Relaxed surfaces of Mo2P (Pnma)

Miller indices refer to the conventional cell with roughly a = 8.9 Å, b = 3.2 Å, c = 6.3 Å. A slab's termination, or an adsorbate's site, needn't be the most stable one. Unless it was free, the lattice is the bulk crystal's, which may come from another functional.

A (011) slab (24 Mo and 12 P atoms), relaxed in RPBE:
36
Lattice="7.1231 0 0 0 8.9526 0 0 0 22.3747" pbc="T T F"
Mo 0.427 0.833 7.603
Mo 3.989 3.643 7.603
P 5.304 1.674 7.679
P 1.743 2.802 7.679
Mo 1.882 5.254 8.231
Mo 5.444 8.174 8.231
P 6.774 6.139 8.519
P 3.212 7.29 8.519
Mo 3.126 0.976 8.722
Mo 6.688 3.5 8.722
Mo 4.59 5.347 9.364
Mo 1.028 8.081 9.364
Mo 6.072 0.859 10.106
Mo 2.51 3.617 10.106
P 3.904 1.76 10.835
P 0.343 2.716 10.835
Mo 0.352 5.335 10.836
Mo 3.913 8.094 10.836
Mo 1.75 0.859 11.539
Mo 5.312 3.617 11.539
P 5.321 6.236 11.539
P 1.759 7.193 11.539
Mo 3.153 5.335 12.268
Mo 6.714 8.094 12.268
Mo 4.635 0.871 13.01
Mo 1.073 3.605 13.01
Mo 6.099 5.452 13.652
Mo 2.537 7.976 13.652
P 2.451 1.662 13.855
P 6.012 2.814 13.855
Mo 0.22 0.778 14.143
Mo 3.781 3.698 14.143
P 3.92 6.15 14.696
P 0.359 7.279 14.696
Mo 1.675 5.31 14.772
Mo 5.236 8.119 14.772

A (011) slab with N added as an adsorbate (24 Mo, 1 N and 12 P atoms), relaxed in RPBE with the first 22 atoms held:
37
Lattice="7.1231 0 0 0 8.9526 0 0 0 22.3747" pbc="T T F"
Mo 0.427 0.833 6.353
P 5.304 1.674 6.429
P 1.743 2.802 6.429
Mo 3.989 3.643 6.353
Mo 1.882 5.254 6.981
Mo 5.444 8.174 6.981
P 6.774 6.139 7.269
P 3.212 7.29 7.269
Mo 3.126 0.976 7.472
Mo 6.688 3.5 7.472
Mo 4.59 5.347 8.114
Mo 1.028 8.081 8.114
Mo 6.072 0.859 8.856
Mo 2.51 3.617 8.856
P 3.904 1.76 9.585
P 0.343 2.716 9.585
Mo 0.352 5.335 9.586
Mo 3.913 8.094 9.586
Mo 1.75 0.859 10.289
Mo 5.312 3.617 10.289
P 5.321 6.236 10.289
P 1.759 7.193 10.289
Mo 3.149 5.336 10.989
Mo 6.708 8.11 11.023
Mo 1.132 3.622 11.721
Mo 4.662 0.881 11.762
Mo 6.099 5.443 12.405
Mo 2.485 8.031 12.39
P 2.44 1.64 12.586
P 6.033 2.861 12.623
Mo 0.198 0.785 12.881
Mo 3.741 3.586 13.176
P 3.923 6.247 13.183
P 0.353 7.272 13.478
Mo 5.27 8.161 13.548
Mo 1.761 5.32 13.637
N 2.729 4.006 14.68

A (011) slab with N added as an adsorbate (24 Mo, 1 N and 12 P atoms), relaxed in RPBE with the first 22 atoms held:
37
Lattice="7.1231 0 0 0 8.9526 0 0 0 22.3747" pbc="T T F"
Mo 0.427 0.833 6.353
P 5.304 1.674 6.429
P 1.743 2.802 6.429
Mo 3.989 3.643 6.353
Mo 1.882 5.254 6.981
Mo 5.444 8.174 6.981
P 6.774 6.139 7.269
P 3.212 7.29 7.269
Mo 3.126 0.976 7.472
Mo 6.688 3.5 7.472
Mo 4.59 5.347 8.114
Mo 1.028 8.081 8.114
Mo 6.072 0.859 8.856
Mo 2.51 3.617 8.856
P 3.904 1.76 9.585
P 0.343 2.716 9.585
Mo 0.352 5.335 9.586
Mo 3.913 8.094 9.586
Mo 1.75 0.859 10.289
Mo 5.312 3.617 10.289
P 5.321 6.236 10.289
P 1.759 7.193 10.289
Mo 3.151 5.319 11.017
Mo 6.704 8.1 11.026
Mo 4.652 0.884 11.735
Mo 1.097 3.551 11.799
Mo 6.121 5.499 12.394
Mo 2.519 8.011 12.406
P 2.474 1.571 12.564
P 5.981 2.88 12.639
Mo 0.2 0.852 12.842
Mo 3.722 3.698 12.968
P 3.932 6.187 13.369
Mo 1.614 5.505 13.511
Mo 5.163 8.187 13.534
P 0.289 7.466 13.561
N 1.942 3.719 13.902

A (011) slab with N added as an adsorbate (24 Mo, 1 N and 12 P atoms), relaxed in RPBE with the first 22 atoms held:
37
Lattice="7.1231 0 0 0 8.9526 0 0 0 22.3747" pbc="T T F"
Mo 0.427 0.833 6.353
P 5.304 1.674 6.429
P 1.743 2.802 6.429
Mo 3.989 3.643 6.353
Mo 1.882 5.254 6.981
Mo 5.444 8.174 6.981
P 6.774 6.139 7.269
P 3.212 7.29 7.269
Mo 3.126 0.976 7.472
Mo 6.688 3.5 7.472
Mo 4.59 5.347 8.114
Mo 1.028 8.081 8.114
Mo 6.072 0.859 8.856
Mo 2.51 3.617 8.856
P 3.904 1.76 9.585
P 0.343 2.716 9.585
Mo 0.352 5.335 9.586
Mo 3.913 8.094 9.586
Mo 1.75 0.859 10.289
Mo 5.312 3.617 10.289
P 5.321 6.236 10.289
P 1.759 7.193 10.289
Mo 3.161 5.342 11.01
Mo 6.716 8.123 10.981
Mo 4.633 0.927 11.724
Mo 1.083 3.602 11.762
Mo 6.124 5.393 12.392
Mo 2.5 7.992 12.393
P 2.45 1.649 12.635
P 6.016 2.806 12.584
Mo 0.214 0.759 12.84
Mo 3.784 3.679 12.864
P 3.9 6.126 13.391
P 0.328 7.249 13.367
Mo 1.665 5.283 13.521
Mo 5.214 8.089 13.815
N 5.064 8.631 15.396

A (011) slab (32 Mo and 16 P atoms), relaxed in r2SCAN:
48
Lattice="7.0565 0 0 0 8.8847 0 0 0 25.1773" pbc="T T F"
Mo 1.802 0.835 7.609
Mo 5.33 3.607 7.609
P 6.643 1.667 7.713
P 3.115 2.776 7.713
Mo 3.26 5.227 8.215
Mo 6.788 8.1 8.215
P 1.035 6.082 8.516
P 4.563 7.245 8.516
Mo 4.489 0.947 8.727
Mo 0.96 3.495 8.727
Mo 5.913 5.315 9.366
Mo 2.385 8.012 9.366
Mo 0.34 0.841 10.11
Mo 3.869 3.601 10.11
P 5.248 1.747 10.804
P 1.72 2.696 10.804
Mo 1.745 5.297 10.835
Mo 5.274 8.03 10.835
Mo 3.106 0.851 11.517
Mo 6.634 3.591 11.517
P 6.667 6.188 11.519
P 3.138 7.139 11.519
Mo 4.498 5.293 12.222
Mo 0.97 8.034 12.222
Mo 5.978 0.85 12.955
Mo 2.449 3.592 12.955
P 3.809 1.746 13.659
P 0.281 2.697 13.659
Mo 0.314 5.293 13.661
Mo 3.842 8.034 13.661
Mo 1.674 0.855 14.342
Mo 5.202 3.587 14.342
P 5.228 6.189 14.373
P 1.7 7.138 14.373
Mo 3.079 5.284 15.068
Mo 6.607 8.043 15.068
Mo 4.563 0.872 15.812
Mo 1.035 3.57 15.812
Mo 5.987 5.39 16.451
Mo 2.459 7.937 16.451
P 2.384 1.64 16.661
P 5.913 2.802 16.661
Mo 0.159 0.785 16.962
Mo 3.688 3.658 16.962
P 3.833 6.109 17.464
P 0.305 7.218 17.464
Mo 1.618 5.278 17.568
Mo 5.146 8.049 17.568

A (100) slab (16 Mo and 8 P atoms), relaxed in r2SCAN:
24
Lattice="3.18 0 0 0 6.2994 0 0 0 31.3654" pbc="T T F"
P 0.795 3.955 7.277
Mo 2.385 5.578 8.229
Mo 2.385 2.362 8.257
Mo 0.795 3.98 9.836
Mo 0.795 0.716 9.855
P 2.385 2.357 10.751
P 0.795 5.503 11.73
Mo 2.385 0.81 12.603
Mo 2.385 3.871 12.595
Mo 0.795 2.41 14.327
Mo 0.795 5.473 14.316
P 2.385 0.781 15.196
P 0.795 3.931 16.17
Mo 2.385 2.323 17.05
Mo 2.385 5.56 17.039
Mo 0.795 0.722 18.77
Mo 0.795 3.96 18.762
P 2.385 2.353 19.635
P 0.795 5.507 20.615
Mo 2.385 0.831 21.529
Mo 2.385 3.866 21.51
Mo 0.795 2.428 23.136
Mo 0.795 5.512 23.109
P 2.385 0.805 24.088

A (010) slab (32 Mo and 16 P atoms), relaxed in r2SCAN:
48
Lattice="6.2994 0 0 0 8.8847 0 0 0 25.71" pbc="T T F"
P 0.791 1.455 7.063
P 2.359 5.897 7.063
Mo 2.011 3.545 7.485
Mo 1.139 7.987 7.485
Mo 5.815 3.519 7.593
Mo 3.634 7.961 7.593
P 3.897 2.771 8.738
P 5.552 7.213 8.738
Mo 2.421 0.86 8.925
Mo 5.481 0.926 8.892
Mo 0.728 5.303 8.925
Mo 3.968 5.368 8.892
P 0.777 1.752 10.482
Mo 2.321 3.603 10.46
Mo 5.534 3.58 10.5
P 2.372 6.195 10.482
Mo 0.829 8.045 10.46
Mo 3.915 8.022 10.5
P 3.917 2.711 12.042
P 5.532 7.154 12.042
Mo 2.41 0.856 12.067
Mo 5.473 0.864 12.058
Mo 0.739 5.299 12.067
Mo 3.976 5.307 12.058
Mo 5.56 3.586 13.643
Mo 3.889 8.028 13.643
P 0.768 1.731 13.668
Mo 2.323 3.578 13.652
P 2.382 6.173 13.668
Mo 0.826 8.02 13.652
Mo 2.384 0.863 15.21
P 3.927 2.69 15.228
Mo 0.766 5.305 15.21
P 5.522 7.132 15.228
Mo 5.471 0.839 15.25
Mo 3.978 5.282 15.25
Mo 2.332 3.517 16.818
Mo 5.571 3.582 16.785
Mo 0.818 7.959 16.818
Mo 3.878 8.024 16.785
P 0.747 1.672 16.972
P 2.403 6.114 16.972
Mo 2.665 0.923 18.117
Mo 0.484 5.366 18.117
Mo 5.161 0.897 18.225
Mo 4.289 5.339 18.225
P 3.941 2.988 18.647
P 5.508 7.43 18.647

A (210) slab (40 Mo and 20 P atoms), relaxed in r2SCAN:
60
Lattice="6.2994 0 0 0 10.9264 0 0 0 26.7886" pbc="T T F"
P 0.788 0.005 7.285
P 2.361 5.469 7.285
Mo 0.772 3.838 8.225
Mo 3.934 3.813 8.19
Mo 2.377 9.301 8.225
Mo 5.515 9.277 8.19
Mo 5.581 1.553 8.442
Mo 3.868 7.016 8.442
Mo 2.277 1.505 8.46
Mo 0.873 6.968 8.46
P 5.498 5.353 9.073
P 3.951 10.817 9.073
P 2.382 3.678 9.901
P 0.768 9.141 9.901
Mo 0.749 1.997 10.619
Mo 2.4 7.461 10.619
Mo 3.983 2.003 10.652
Mo 5.466 7.466 10.652
Mo 0.801 5.149 10.942
Mo 2.348 10.612 10.942
Mo 3.917 5.129 10.967
Mo 5.532 10.592 10.967
P 5.525 3.502 11.739
P 3.924 8.965 11.739
P 2.372 1.769 12.456
P 0.778 7.232 12.456
Mo 0.736 0.143 13.252
Mo 3.98 0.149 13.259
Mo 2.414 5.606 13.252
Mo 5.469 5.612 13.259
Mo 0.83 3.284 13.529
Mo 3.885 3.29 13.537
Mo 2.319 8.747 13.529
Mo 5.564 8.753 13.537
P 5.522 1.664 14.332
P 3.927 7.127 14.332
P 0.775 5.394 15.049
P 2.375 10.857 15.049
Mo 5.498 3.747 15.846
Mo 2.383 3.767 15.821
Mo 0.767 9.23 15.821
Mo 3.951 9.21 15.846
Mo 0.833 1.43 16.137
Mo 2.316 6.893 16.137
Mo 3.899 1.435 16.17
Mo 5.55 6.899 16.17
P 3.917 5.218 16.888
P 5.532 10.681 16.888
P 0.801 3.542 17.716
P 2.349 9.006 17.716
Mo 2.432 1.879 18.347
Mo 5.427 1.928 18.328
Mo 0.718 7.343 18.347
Mo 4.022 7.391 18.328
Mo 2.366 5.083 18.598
Mo 5.527 5.058 18.564
Mo 0.784 10.546 18.598
Mo 3.922 10.521 18.564
P 3.938 3.427 19.504
P 5.511 8.89 19.504

A (111) slab (32 Mo and 16 P atoms), relaxed in r2SCAN:
48
Lattice="7.0565 0 0 1.433 9.3272 0 0 0 25.5181" pbc="T T F"
Mo 3.203 4.079 7.705
P 0.973 4.88 8.051
Mo 1.788 8.603 8.276
P 4.523 5.983 8.364
Mo 6.747 6.894 8.354
P 5.208 0.058 8.639
Mo 5.841 4.016 8.776
P 1.732 1.048 9.048
Mo 3.926 2.075 8.98
Mo 4.489 8.343 9.343
Mo 2.377 6.426 9.419
Mo 1.775 3.448 9.916
Mo 6.631 1.523 10.069
Mo 7.377 7.856 10.655
Mo 5.27 6.002 10.809
P 6.691 4.032 10.944
P 3.112 4.968 11.239
Mo 4.505 3.011 11.327
Mo 2.416 1.141 11.531
P 5.231 8.526 11.573
P 0.272 0.087 11.857
Mo 3.102 7.451 11.987
Mo 0.954 5.604 12.178
Mo 7.386 2.548 12.703
Mo 5.185 0.731 12.815
Mo 5.993 7.003 13.34
Mo 3.846 5.155 13.531
P 5.243 3.192 13.661
P 1.717 4.081 13.945
Mo 3.099 2.138 13.987
Mo 1.009 0.268 14.191
P 3.835 7.638 14.279
P 7.313 8.574 14.574
Mo 1.678 6.605 14.709
Mo 6.627 4.751 14.864
Mo 5.94 1.756 15.45
Mo 5.172 9.158 15.602
Mo 4.571 6.18 16.099
Mo 2.459 4.263 16.175
Mo 1.588 1.204 16.538
P 3.782 2.231 16.47
Mo 8.163 8.591 16.742
P 7.363 3.222 16.88
Mo 5.159 4.004 17.242
Mo 7.257 5.712 17.164
P 2.425 6.623 17.154
P 5.975 7.727 17.467
Mo 3.745 8.527 17.813
